Relaxed structures: GaAs/Al0.875Ga0.125As0.8125Sb0.1875 on GaAs(001)

Each layer is strained to the substrate's lattice, and an alloy is one quasirandom cell.

A superlattice of the two layers (Al20As43Ga28Sb5), relaxed in r2SCAN:
96
Lattice="7.9917 0 0 0 7.9917 0 0 0 34.515" pbc="T T T"
Ga 7.989 0.005 0.638
Ga 4.005 0.088 0.727
Ga 0.027 3.992 0.676
Ga 3.973 3.915 0.761
As 1.979 0.02 2.098
As 6.018 0.022 2.104
As 1.978 3.978 2.148
As 6.016 3.978 2.104
Ga 6.022 2 3.54
Ga 1.996 6.006 3.514
Ga 5.997 5.995 3.501
Ga 1.973 1.988 3.553
As 4 1.995 4.927
As 3.999 5.998 4.921
As 7.99 5.998 4.93
As 7.99 1.995 4.977
Ga 3.998 0 6.342
Ga 3.996 3.998 6.338
Ga 0.001 4.007 6.359
Ga 7.99 7.982 6.364
As 2.003 4 7.764
As 5.99 4 7.763
As 2.003 7.988 7.764
As 5.989 7.988 7.763
Ga 1.999 1.998 9.176
Ga 5.993 1.996 9.171
Ga 2.001 5.995 9.181
Ga 5.991 5.997 9.176
As 3.999 1.994 10.588
As 7.988 1.994 10.588
As 3.999 5.998 10.588
As 7.988 5.998 10.589
Ga 0.001 0 12.013
Ga 4.006 3.998 11.988
Ga 7.98 3.996 11.994
Ga 3.994 7.989 12.007
As 2.001 4 13.375
As 5.989 3.999 13.422
As 2.003 7.987 13.427
As 5.988 7.988 13.425
Ga 2.009 2.027 14.799
Ga 5.982 1.997 14.833
Ga 1.998 5.963 14.817
Ga 5.992 5.995 14.848
As 0.015 2.017 16.204
As 3.98 2.013 16.254
As 0.014 5.974 16.252
As 3.979 5.975 16.258
Al 0.095 0.024 17.595
Al 3.892 7.99 17.641
Ga 4.003 3.995 17.712
Al 7.982 3.97 17.668
As 1.972 0.029 19.141
Sb 6.01 0.024 19.141
As 1.972 3.971 19.09
As 6.018 3.963 19.142
Al 1.905 5.968 20.482
Al 1.989 2.033 20.586
Ga 6.094 5.904 20.611
Al 5.994 2.092 20.716
As 0.038 2.035 22.079
As 3.952 2.051 22.073
As 0.054 5.952 22.07
Sb 3.964 5.964 22.062
Al 0.095 7.989 23.446
Al 3.888 0.107 23.53
Al 3.984 3.912 23.648
Al 0.022 3.992 23.557
As 1.971 0.011 25.025
Sb 6.008 0.008 25.016
As 1.98 3.983 25.02
As 6.019 3.979 25.02
Al 1.997 5.971 26.434
Al 1.984 2.017 26.45
Al 5.995 5.891 26.541
Al 6.009 2.091 26.558
As 0.038 2.035 27.913
As 3.962 2.029 27.912
As 0.037 5.954 27.914
As 3.959 5.954 27.911
Al 0.089 0.011 29.262
Al 3.9 7.986 29.284
Al 0.028 3.98 29.379
Ga 3.967 3.994 29.401
As 1.98 0.025 30.792
Sb 6.003 0.016 30.805
As 1.98 3.975 30.838
As 6.012 3.964 30.794
Al 1.906 6.005 32.186
Al 1.997 1.994 32.285
Ga 6.088 5.892 32.274
Al 5.989 2.095 32.369
As 0.019 2.017 33.741
As 0.029 5.975 33.742
Sb 3.982 5.98 33.747
As 3.974 2.019 33.754
